Relaxed surfaces of CaPd (Cmcm)

Miller indices refer to the conventional cell with roughly a = 3.9 Å, b = 10.7 Å, c = 4.4 Å. A slab's termination, or an adsorbate's site, needn't be the most stable one. Unless it was free, the lattice is the bulk crystal's, which may come from another functional.

A (010) slab (6 Ca and 6 Pd atoms), relaxed in PBEsol:
12
Lattice="3.8884 0 0 0 4.3591 0 0 0 28.6343" pbc="T T F"
Ca 0 1.09 7.535
Pd 1.944 3.269 8.215
Pd 1.944 1.09 9.809
Ca 0 3.269 10.492
Ca 1.944 1.09 12.828
Pd 0 3.269 13.503
Pd 0 1.09 15.131
Ca 1.944 3.269 15.806
Ca 0 1.09 18.142
Pd 1.944 3.269 18.825
Pd 1.944 1.09 20.419
Ca 0 3.269 21.1

A (101) slab (16 Ca and 16 Pd atoms), relaxed in PBEsol:
32
Lattice="5.8414 0 0 0 10.6321 0 0 0 25.176" pbc="T T F"
Ca 1.392 6.738 7.56
Ca 4.313 9.21 7.56
Pd 4.271 6.407 8.157
Pd 1.351 9.541 8.157
Ca 0.482 1.583 8.877
Ca 3.402 3.733 8.877
Pd 3.296 0.766 9.155
Pd 0.375 4.55 9.155
Pd 2.465 6.109 10.25
Pd 5.386 9.839 10.25
Ca 5.445 6.914 10.63
Ca 2.524 9.034 10.63
Pd 1.268 0.834 11.679
Pd 4.189 4.482 11.679
Ca 4.142 1.433 11.863
Ca 1.222 3.883 11.863
Ca 2.696 6.749 13.313
Ca 5.617 9.199 13.313
Pd 5.57 6.15 13.497
Pd 2.649 9.798 13.497
Ca 1.393 1.598 14.546
Ca 4.314 3.718 14.546
Pd 4.373 0.793 14.926
Pd 1.452 4.523 14.926
Pd 3.542 6.082 16.021
Pd 0.621 9.866 16.021
Ca 0.515 6.899 16.299
Ca 3.436 9.049 16.299
Pd 2.567 1.091 17.019
Pd 5.488 4.225 17.019
Ca 5.446 1.422 17.616
Ca 2.525 3.894 17.616
